Relaxed surfaces of AlV4Te8 (C2/m)

Miller indices refer to the conventional cell with roughly a = 13.2 Å, b = 7.6 Å, c = 9.3 Å, beta = 135.1°. A slab's termination, or an adsorbate's site, needn't be the most stable one. Unless it was free, the lattice is the bulk crystal's, which may come from another functional.

A (001) slab with H added as an adsorbate (4 Al, 1 H, 32 Te and 16 V atoms, net moment 27.2 μB), relaxed in RPBE with the first 27 atoms held:
53
Lattice="7.7455 0 0 -0.3549 13.6144 0 0 0 27.8953" pbc="T T F"
Al -0.325 13.564 6.467
Te -0.064 4.578 7.408
Te 3.626 11.316 7.504
Te 1.622 7.88 7.612
Te 3.703 4.58 7.746
Te 5.707 1.121 7.808
Te 7.448 11.212 7.849
Te 5.472 7.89 8.119
Te 1.815 1.061 8.189
V 5.916 3.617 9.158
V 1.968 10.102 9.245
V -0.107 6.525 9.33
V 1.646 3.7 9.357
V 3.252 6.732 9.381
V 5.315 10.389 9.415
V 3.625 13.257 9.419
V 7.026 13.359 9.57
Te 3.835 2.278 10.64
Te 7.508 9.046 10.689
Te 7.578 2.232 10.897
Te 5.524 5.648 10.909
Te 1.508 12.324 10.929
Te 3.581 8.981 11.075
Te 1.602 5.631 11.211
Te 5.303 12.344 11.321
Al 5.624 3.362 12.638
Al 1.471 10.076 12.757
Te 1.781 1.083 14.088
Te 5.501 7.811 14.162
Te 3.514 4.455 14.313
Te 5.6 1.115 14.467
Te 1.577 7.798 14.469
Te 7.273 11.223 14.478
Te 7.341 4.397 14.682
Te 3.257 11.156 14.708
V 0.064 0.076 15.868
V 3.467 0.17 15.977
V 1.773 3.044 15.972
V 3.857 6.715 15.997
V 7.212 6.923 16.039
V 5.459 9.752 16.011
V 5.147 3.325 16.134
V 1.18 9.847 16.209
Te 5.243 12.352 17.249
Te 1.634 5.56 17.253
Te 7.406 2.281 17.61
Te 3.397 8.863 17.616
Te 1.436 12.304 17.655
Te 5.485 5.57 17.76
Te 3.477 2.135 17.878
Te 7.168 8.865 17.961
Al 7.084 13.5 18.805
H 6.937 13.44 20.387

A (001) slab with Cl added as an adsorbate (4 Al, 1 Cl, 32 Te and 16 V atoms, net moment 27.1 μB), relaxed in RPBE with the first 27 atoms held:
53
Lattice="7.7455 0 0 -0.3549 13.6144 0 0 0 27.8953" pbc="T T F"
Al -0.325 13.564 6.467
Te -0.064 4.578 7.408
Te 3.626 11.316 7.504
Te 1.622 7.88 7.612
Te 3.703 4.58 7.746
Te 5.707 1.121 7.808
Te 7.448 11.212 7.849
Te 5.472 7.89 8.119
Te 1.815 1.061 8.189
V 5.916 3.617 9.158
V 1.968 10.102 9.245
V -0.107 6.525 9.33
V 1.646 3.7 9.357
V 3.252 6.732 9.381
V 5.315 10.389 9.415
V 3.625 13.257 9.419
V 7.026 13.359 9.57
Te 3.835 2.278 10.64
Te 7.508 9.046 10.689
Te 7.578 2.232 10.897
Te 5.524 5.648 10.909
Te 1.508 12.324 10.929
Te 3.581 8.981 11.075
Te 1.602 5.631 11.211
Te 5.303 12.344 11.321
Al 5.624 3.362 12.638
Al 1.471 10.076 12.757
Te 1.791 1.089 14.075
Te 5.493 7.805 14.172
Te 3.51 4.455 14.319
Te 5.587 1.11 14.455
Te 1.57 7.794 14.473
Te 7.267 11.206 14.477
Te 7.337 4.391 14.69
Te 3.251 11.153 14.722
V 0.061 0.071 15.825
V 3.464 0.172 15.98
V 1.771 3.04 15.976
V 3.849 6.714 16.009
V 7.206 6.918 16.048
V 5.454 9.745 16.021
V 5.136 3.313 16.135
V 1.176 9.835 16.219
Te 5.248 12.358 17.248
Te 1.628 5.552 17.261
Te 7.398 2.25 17.595
Te 3.394 8.86 17.63
Te 1.41 12.31 17.64
Te 5.479 5.558 17.763
Te 3.469 2.131 17.885
Te 7.163 8.857 17.971
Al 7.076 13.491 18.814
Cl 6.88 13.408 20.924

A (001) slab (4 Al, 32 Te and 16 V atoms, net moment 26.7 μB), relaxed in RPBE with the first 27 atoms held:
52
Lattice="7.7455 0 0 -0.3549 13.6144 0 0 0 27.8953" pbc="T T F"
Al -0.325 13.564 6.467
Te -0.064 4.578 7.408
Te 3.626 11.316 7.504
Te 1.622 7.88 7.612
Te 3.703 4.58 7.746
Te 5.707 1.121 7.808
Te 7.448 11.212 7.849
Te 5.472 7.89 8.119
Te 1.815 1.061 8.189
V 5.916 3.617 9.158
V 1.968 10.102 9.245
V -0.107 6.525 9.33
V 1.646 3.7 9.357
V 3.252 6.732 9.381
V 5.315 10.389 9.415
V 3.625 13.257 9.419
V 7.026 13.359 9.57
Te 3.835 2.278 10.64
Te 7.508 9.046 10.689
Te 7.578 2.232 10.897
Te 5.524 5.648 10.909
Te 1.508 12.324 10.929
Te 3.581 8.981 11.075
Te 1.602 5.631 11.211
Te 5.303 12.344 11.321
Al 5.624 3.362 12.638
Al 1.471 10.076 12.757
Te 1.788 1.096 14.083
Te 5.484 7.808 14.19
Te 3.506 4.456 14.321
Te 5.578 1.116 14.474
Te 1.563 7.796 14.492
Te 7.258 11.202 14.507
Te 7.326 4.391 14.713
Te 3.249 11.163 14.768
V 0.062 0.08 15.826
V 3.461 0.189 15.989
V 1.775 3.056 15.988
V 3.832 6.708 16.019
V 5.441 9.737 16.045
V 7.192 6.912 16.07
V 5.119 3.337 16.154
V 1.17 9.821 16.249
Te 5.269 12.379 17.211
Te 1.615 5.552 17.282
Te 7.384 2.228 17.549
Te 1.379 12.321 17.599
Te 3.384 8.857 17.657
Te 5.466 5.561 17.788
Te 3.463 2.132 17.902
Te 7.15 8.859 17.996
Al 7.052 13.491 18.925
